Relaxed crystal structures

K4Pb3O8 (R-3m), relaxed in r2SCAN:
{"group": "R-3m", "cell": {"a": 6.785, "c": 18.344}, "sites": [["Pb", "9e", 0.5, 0, 0], ["K", "3b", 0, 0, 0.5], ["K", "9d", 0.5, 0, 0.5], ["O", "6c", 0, 0, 0.2645], ["O", "18h", 0.4833, 0.5167, 0.2707]]}

Na4Pb3O8 (R-3m), relaxed in r2SCAN:
{"group": "R-3m", "cell": {"a": 6.596, "c": 16.368}, "sites": [["Pb", "9e", 0.5, 0, 0], ["Na", "3b", 0, 0, 0.5], ["Na", "9d", 0.5, 0, 0.5], ["O", "6c", 0, 0, 0.2545], ["O", "18h", 0.485, 0.515, 0.2607]]}

KPb2AcO6 (Pmn21), relaxed in r2SCAN:
{"group": "Pmn2_1", "cell": {"a": 8.456, "b": 6.06, "c": 5.959}, "sites": [["Ac", "2a", 0, 0.8042, 0.988], ["K", "2a", 0, 0.2716, 0.5047], ["Pb", "4b", 0.7506, 0.7401, 0.4992], ["O", "2a", 0, 0.2203, 0.062], ["O", "2a", 0, 0.7327, 0.4038], ["O", "4b", 0.7863, 0.0235, 0.7259], ["O", "4b", 0.7988, 0.5517, 0.8033]]}

SrPbO3 (R-3), relaxed in r2SCAN:
{"group": "R-3", "cell": {"a": 5.836, "c": 16.201}, "sites": [["Sr", "6c", 0, 0, 0.3648], ["Pb", "6c", 0, 0, 0.1532], ["O", "18f", 0.312, 0.0423, 0.243]]}

SrPbO3 (Pnma), relaxed in PBE:
{"group": "Pbnm", "cell": {"a": 5.944, "b": 6.1, "c": 8.463}, "sites": [["Sr", "4c", 0.9861, 0.0512, 0.25], ["Pb", "4b", 0.5, 0, 0], ["O", "4c", 0.1032, 0.4581, 0.25], ["O", "8d", 0.7001, 0.2964, 0.0546]]}
